Relaxed crystal structures

HoPdSb (F-43m), relaxed in PBE:
{"group": "F-43m", "cell": {"a": 6.58}, "sites": [["Ho", "4a", 0, 0, 0], ["Sb", "4b", 0.5, 0.5, 0.5], ["Pd", "4c", 0.25, 0.25, 0.25]]}

HoPdSb (P63mc), relaxed in PBE:
{"group": "P6_3mc", "cell": {"a": 4.591, "c": 7.397}, "sites": [["Ho", "2a", 0, 0, 0], ["Pd", "2b", "1/3", "2/3", 0.3366], ["Sb", "2b", "1/3", "2/3", 0.7275]]}

LiMgPdSb (F-43m), relaxed in PBE:
{"group": "F-43m", "cell": {"a": 6.56}, "sites": [["Mg", "4a", 0, 0, 0], ["Sb", "4b", 0.5, 0.5, 0.5], ["Pd", "4c", 0.25, 0.25, 0.25], ["Li", "4d", 0.75, 0.75, 0.75]]}

SmPdSb (P63mc), relaxed in PBE:
{"group": "P6_3mc", "cell": {"a": 4.645, "c": 7.566}, "sites": [["Sm", "2a", 0, 0, 0], ["Pd", "2b", "1/3", "2/3", 0.3267], ["Sb", "2b", "1/3", "2/3", 0.7281]]}

TbPdSb (P63mc), relaxed in PBE:
{"group": "P6_3mc", "cell": {"a": 4.612, "c": 7.448}, "sites": [["Tb", "2a", 0, 0, 0], ["Pd", "2b", "1/3", "2/3", 0.3334], ["Sb", "2b", "1/3", "2/3", 0.7276]]}

GdPdAl2 (Cmcm), relaxed in PBE:
{"group": "Cmcm", "cell": {"a": 4.358, "b": 10.268, "c": 6.958}, "sites": [["Gd", "4c", 0, 0.9282, 0.25], ["Pd", "4c", 0, 0.2099, 0.25], ["Al", "8f", 0, 0.6424, 0.054]]}

ScPdBi (F-43m), relaxed in PBE:
{"group": "F-43m", "cell": {"a": 6.517}, "sites": [["Sc", "4a", 0, 0, 0], ["Bi", "4b", 0.5, 0.5, 0.5], ["Pd", "4c", 0.25, 0.25, 0.25]]}

LiScPdSn (F-43m), relaxed in PBE:
{"group": "F-43m", "cell": {"a": 6.534}, "sites": [["Sc", "4a", 0, 0, 0], ["Sn", "4b", 0.5, 0.5, 0.5], ["Pd", "4c", 0.25, 0.25, 0.25], ["Li", "4d", 0.75, 0.75, 0.75]]}

LiGdPdGe (F-43m), relaxed in PBE:
{"group": "F-43m", "cell": {"a": 6.581}, "sites": [["Gd", "4a", 0, 0, 0], ["Ge", "4b", 0.5, 0.5, 0.5], ["Pd", "4c", 0.25, 0.25, 0.25], ["Li", "4d", 0.75, 0.75, 0.75]]}

LiScPdIn (F-43m), relaxed in PBE:
{"group": "F-43m", "cell": {"a": 6.579}, "sites": [["Sc", "4a", 0, 0, 0], ["In", "4b", 0.5, 0.5, 0.5], ["Pd", "4c", 0.25, 0.25, 0.25], ["Li", "4d", 0.75, 0.75, 0.75]]}
